Relaxed crystal structures

TlLaTe2 (P4/mmm), relaxed in r2SCAN+rVV10:
{"group": "P4/mmm", "cell": {"a": 4.013, "c": 8.114}, "sites": [["La", "1a", 0, 0, 0], ["Tl", "1b", 0, 0, 0.5], ["Te", "2h", 0.5, 0.5, 0.2264]]}

Tl3LaTe3 (R3c), relaxed in r2SCAN+rVV10:
{"group": "R3c", "cell": {"a": 14.306, "c": 8.34}, "sites": [["La", "6a", 0, 0, 0.163], ["Tl", "18b", 0.2243, 0.9243, 0.2807], ["Te", "18b", 0.8441, 0.0321, 0.4165]]}

Tl2PbTe2 (Cm), relaxed in r2SCAN+rVV10:
{"group": "Cm", "cell": {"a": 12.427, "b": 12.483, "c": 9.104, "beta": 134.53}, "sites": [["Pb", "2a", 0.296, 0, 0.3], ["Pb", "4b", 0.2408, 0.247, -0.0115], ["Tl", "2a", 0.0106, 0, 0.3709], ["Tl", "4b", 0.1779, 0.3626, 0.338], ["Tl", "2a", 0.7219, 0, 0.7022], ["Tl", "4b", 0.84, 0.3499, 0.6816], ["Te", "4b", -0.0075, 0.2643, 0.4945], ["Te", "2a", 0.3234, 0, -0.0012], ["Te", "2a", 0.6564, 0, -0.0073], ["Te", "4b", 0.0114, 0.1665, 0.0251]]}

Tl2Pb2Te3 (I-4), relaxed in LDA:
{"group": "I-4", "cell": {"a": 9.566, "c": 9.541}, "sites": [["Tl", "8g", 0.0664, 0.8307, 0.6973], ["Pb", "8g", 0.3229, 0.0819, 0.9522], ["Te", "2a", 0, 0, 0], ["Te", "2d", 0, 0.5, 0.75], ["Te", "8g", 0.3764, 0.7708, 0.873]]}

Tl2Pb2Te3 (Fdd2), relaxed in r2SCAN+rVV10:
{"group": "Fdd2", "cell": {"a": 13.558, "b": 14.132, "c": 9.829}, "sites": [["Tl", "16b", 0.1183, 0.0559, 0], ["Pb", "16b", 0.0515, 0.371, 0.8946], ["Te", "8a", 0, 0, 0.6878], ["Te", "16b", 0.0751, 0.3033, 0.5841]]}

Tl2SnTe2 (Cm), relaxed in LDA:
{"group": "Cm", "cell": {"a": 11.997, "b": 12.102, "c": 8.78, "beta": 134.39}, "sites": [["Sn", "2a", 0.296, 0, 0.3], ["Sn", "4b", 0.2497, 0.246, -0.0033], ["Tl", "2a", 0.0212, 0, 0.3698], ["Tl", "4b", 0.1857, 0.3628, 0.344], ["Tl", "2a", 0.7181, 0, 0.6946], ["Tl", "4b", 0.846, 0.3517, 0.6772], ["Te", "4b", -0.0003, 0.2614, 0.494], ["Te", "2a", 0.331, 0, 0.0059], ["Te", "2a", 0.6618, 0, -0.0032], ["Te", "4b", 0.0199, 0.164, 0.0259]]}

Tl3BiTe3 (Cc), relaxed in r2SCAN+rVV10:
{"group": "Cc", "cell": {"a": 9.917, "b": 13.69, "c": 8.378, "beta": 123.8}, "sites": [["Bi", "4a", 0.422, 0.0753, 0], ["Tl", "4a", -0.0147, -0.0144, 0.8524], ["Tl", "4a", 0.7175, 0.177, 0.5399], ["Tl", "4a", 0.9051, 0.7535, 0.6237], ["Te", "4a", 0.6463, 0.9482, 0.3537], ["Te", "4a", 0.2535, 0.8986, 0.7442], ["Te", "4a", 0.0941, 0.2016, 0.6495]]}

Tl3BiTe3 (R3m), relaxed in r2SCAN+rVV10:
{"group": "R3m", "cell": {"a": 10.089, "c": 8.452}, "sites": [["Bi", "3a", 0, 0, 0], ["Te", "9b", 0.1422, 0.8578, 0.8198], ["Tl", "9b", 0.7901, 0.2099, 0.7588]]}
